Relaxed structures: Fm-3m Au(100) on Pnma TlF3(010)

10 cells of Au(100) on 3 of TlF3(010), with [011] along [100]; the film is strained by +2.8% and −3.1% in the plane and +0.0% along its normal. The learned potential PET-MAD placed the film on the substrate, for up to three pairs of terminations. DFT then relaxed up to 6 Å on each side of the interface, with the rest of the substrate held and the rest of the film rigid, and the same atoms of each slab alone.

The interface (Au60F108Tl36), relaxed in r2SCAN+rVV10:
204
Lattice="0 5.9788 0 -14.0831 0 0 0 0 46.08" pbc="T T F"
F -10.222 0.972 6.791
F -5.528 0.972 6.791
F -0.834 0.972 6.791
F -10.897 3.962 6.788
F -6.203 3.962 6.788
F -1.508 3.962 6.788
F -12.435 0.248 7.904
F -7.741 0.248 7.904
F -3.046 0.248 7.904
F -13.381 3.237 7.91
F -8.687 3.237 7.91
F -3.993 3.237 7.91
Tl -11.463 2.244 8.056
Tl -6.769 2.244 8.056
Tl -2.074 2.244 8.056
Tl -9.657 5.232 8.057
Tl -4.962 5.232 8.057
Tl -0.268 5.232 8.057
F -10.147 0.983 9.392
F -5.452 0.983 9.392
F -0.758 0.983 9.392
F -10.979 3.977 9.391
F -6.284 3.977 9.391
F -1.59 3.977 9.391
F -12.474 2.034 10.256
F -7.78 2.034 10.256
F -3.085 2.034 10.256
F -13.343 5.021 10.256
F -8.649 5.021 10.256
F -3.954 5.021 10.256
Tl -13.881 0.774 11.555
Tl -9.187 0.774 11.555
Tl -4.492 0.774 11.555
F -9.96 2.785 11.57
F -5.266 2.785 11.57
F -0.571 2.785 11.57
Tl -11.937 3.764 11.555
Tl -7.242 3.764 11.555
Tl -2.548 3.764 11.555
F -11.164 5.774 11.572
F -6.469 5.774 11.572
F -1.775 5.774 11.572
F -12.445 2.001 12.831
F -7.75 2.001 12.831
F -3.056 2.001 12.831
F -13.374 4.99 12.831
F -8.68 4.99 12.831
F -3.985 4.99 12.831
F -10.098 0.988 13.749
F -5.403 0.988 13.749
F -0.709 0.988 13.749
F -11.027 3.978 13.749
F -6.333 3.978 13.749
F -1.638 3.978 13.749
F -12.301 0.183 15.029
F -7.607 0.183 15.029
F -2.912 0.183 15.029
Tl -11.537 2.21 15.029
Tl -6.843 2.21 15.029
Tl -2.148 2.21 15.029
F -13.518 3.172 15.029
F -8.823 3.172 15.029
F -4.129 3.172 15.029
Tl -9.588 5.199 15.029
Tl -4.893 5.199 15.029
Tl -0.199 5.199 15.029
F -10.098 0.988 16.309
F -5.403 0.988 16.309
F -0.709 0.988 16.309
F -11.027 3.978 16.309
F -6.333 3.978 16.309
F -1.638 3.978 16.309
F -12.445 2.001 17.228
F -7.75 2.001 17.228
F -3.056 2.001 17.228
F -13.374 4.99 17.228
F -8.68 4.99 17.228
F -3.985 4.99 17.228
Tl -13.884 0.78 18.508
Tl -9.19 0.78 18.508
Tl -4.495 0.78 18.508
F -9.954 2.807 18.508
F -5.26 2.807 18.508
F -0.565 2.807 18.508
Tl -11.935 3.769 18.508
Tl -7.24 3.769 18.508
Tl -2.546 3.769 18.508
F -11.171 5.796 18.508
F -6.476 5.796 18.508
F -1.782 5.796 18.508
F -12.445 2.001 19.787
F -7.75 2.001 19.787
F -3.056 2.001 19.787
F -13.374 4.99 19.787
F -8.68 4.99 19.787
F -3.985 4.99 19.787
F -10.098 0.988 20.706
F -5.403 0.988 20.706
F -0.709 0.988 20.706
F -11.027 3.978 20.706
F -6.333 3.978 20.706
F -1.638 3.978 20.706
F -12.309 0.152 22.031
F -7.622 0.163 22.026
F -2.925 0.154 22.01
Tl -11.533 2.186 21.953
Tl -6.845 2.194 21.953
Tl -2.148 2.186 21.952
F -13.508 3.141 22.008
F -4.126 3.145 22.021
F -8.812 3.156 22.021
Tl -9.589 5.184 21.954
Tl -4.896 5.179 21.952
Tl -0.202 5.175 21.953
F -10.134 0.942 23.323
F -5.448 0.948 23.318
F -0.753 0.925 23.322
F -10.982 3.933 23.31
F -6.295 3.934 23.321
F -1.593 3.91 23.329
F -3.055 1.944 24.189
F -12.455 1.962 24.182
F -7.752 1.961 24.197
F -13.372 4.938 24.186
F -3.973 4.948 24.181
F -8.672 4.954 24.196
Tl -13.847 0.76 25.424
Tl -9.147 0.779 25.436
Tl -4.478 0.768 25.408
Tl -2.585 3.747 25.429
Tl -11.949 3.763 25.404
Tl -7.283 3.769 25.436
F -10.052 2.785 25.802
F -5.378 2.775 25.781
F -11.05 5.772 25.782
F -6.383 5.782 25.795
F -0.702 2.743 25.856
F -1.647 5.732 25.857
F -12.508 2.011 26.772
F -7.844 2.05 26.831
F -3.181 2.002 26.821
F -13.252 4.992 26.812
F -8.587 5.041 26.835
F -3.927 4.995 26.775
Au -9.669 2.342 29.019
Au -6.809 2.352 29.032
Au -4.028 2.394 29.049
Au -1.19 2.371 29.014
Au -9.672 5.34 29.028
Au -6.811 5.331 29.019
Au -12.453 5.386 29.05
Au -1.206 5.36 29.015
Au -12.467 2.407 29.076
Au -4.015 5.395 29.076
Au -11.056 0.843 31.046
Au -8.241 0.844 31.032
Au -13.88 0.866 31.05
Au -8.241 3.834 31.032
Au -5.426 3.832 31.047
Au -2.602 3.855 31.049
Au -5.427 0.856 31.053
Au -2.604 0.871 31.051
Au -11.055 3.847 31.053
Au -13.878 3.86 31.051
Au -12.464 2.345 33.095
Au -9.648 2.338 33.089
Au -6.839 2.338 33.095
Au -4.015 2.347 33.1
Au -1.2 2.35 33.098
Au -12.468 5.337 33.101
Au -9.644 5.328 33.095
Au -6.835 5.327 33.089
Au -4.019 5.334 33.095
Au -1.2 5.339 33.097
Au -13.875 0.847 35.147
Au -11.058 0.847 35.147
Au -8.242 0.847 35.147
Au -5.425 0.847 35.147
Au -2.608 0.847 35.147
Au -13.875 3.837 35.147
Au -11.058 3.837 35.147
Au -8.242 3.837 35.147
Au -5.425 3.837 35.147
Au -2.608 3.837 35.147
Au -12.469 2.336 37.215
Au -9.653 2.336 37.215
Au -6.836 2.336 37.215
Au -4.02 2.336 37.215
Au -1.203 2.336 37.215
Au -12.469 5.325 37.215
Au -9.653 5.325 37.215
Au -6.836 5.325 37.215
Au -4.02 5.325 37.215
Au -1.203 5.325 37.215
Au -13.876 0.843 39.26
Au -11.059 0.843 39.26
Au -8.242 0.843 39.26
Au -5.426 0.843 39.26
Au -2.609 0.843 39.26
Au -13.876 3.832 39.26
Au -11.059 3.832 39.26
Au -8.242 3.832 39.26
Au -5.426 3.832 39.26
Au -2.609 3.832 39.26

The strained slab of Fm-3m Au(100) alone (Au60), relaxed in r2SCAN+rVV10:
60
Lattice="0 5.9788 0 -14.0831 0 0 0 0 24" pbc="T T F"
Au -12.467 2.337 6.909
Au -9.65 2.344 6.909
Au -6.833 2.342 6.909
Au -4.017 2.341 6.91
Au -1.2 2.339 6.91
Au -12.467 5.33 6.91
Au -9.65 5.33 6.91
Au -6.833 5.33 6.909
Au -4.017 5.33 6.909
Au -1.2 5.332 6.91
Au -13.878 0.845 8.932
Au -11.061 0.846 8.93
Au -8.245 0.847 8.929
Au -5.429 0.847 8.93
Au -2.612 0.846 8.931
Au -13.878 3.834 8.928
Au -11.062 3.835 8.93
Au -8.245 3.836 8.931
Au -5.428 3.836 8.93
Au -2.611 3.836 8.929
Au -12.472 2.341 10.976
Au -9.655 2.341 10.976
Au -6.839 2.342 10.976
Au -4.022 2.342 10.976
Au -1.206 2.342 10.976
Au -12.472 5.33 10.976
Au -9.656 5.331 10.975
Au -6.839 5.332 10.976
Au -4.023 5.331 10.976
Au -1.206 5.33 10.976
Au -13.882 0.847 13.029
Au -11.065 0.847 13.029
Au -8.249 0.847 13.029
Au -5.432 0.847 13.029
Au -2.615 0.847 13.029
Au -13.882 3.836 13.029
Au -11.065 3.836 13.029
Au -8.249 3.836 13.029
Au -5.432 3.836 13.029
Au -2.615 3.836 13.029
Au -12.476 2.335 15.098
Au -9.66 2.335 15.098
Au -6.843 2.335 15.098
Au -4.027 2.335 15.098
Au -1.21 2.335 15.098
Au -12.476 5.324 15.098
Au -9.66 5.324 15.098
Au -6.843 5.324 15.098
Au -4.027 5.324 15.098
Au -1.21 5.324 15.098
Au -13.883 0.842 17.142
Au -11.066 0.842 17.142
Au -8.249 0.842 17.142
Au -5.433 0.842 17.142
Au -2.616 0.842 17.142
Au -13.883 3.831 17.142
Au -11.066 3.831 17.142
Au -8.249 3.831 17.142
Au -5.433 3.831 17.142
Au -2.616 3.831 17.142
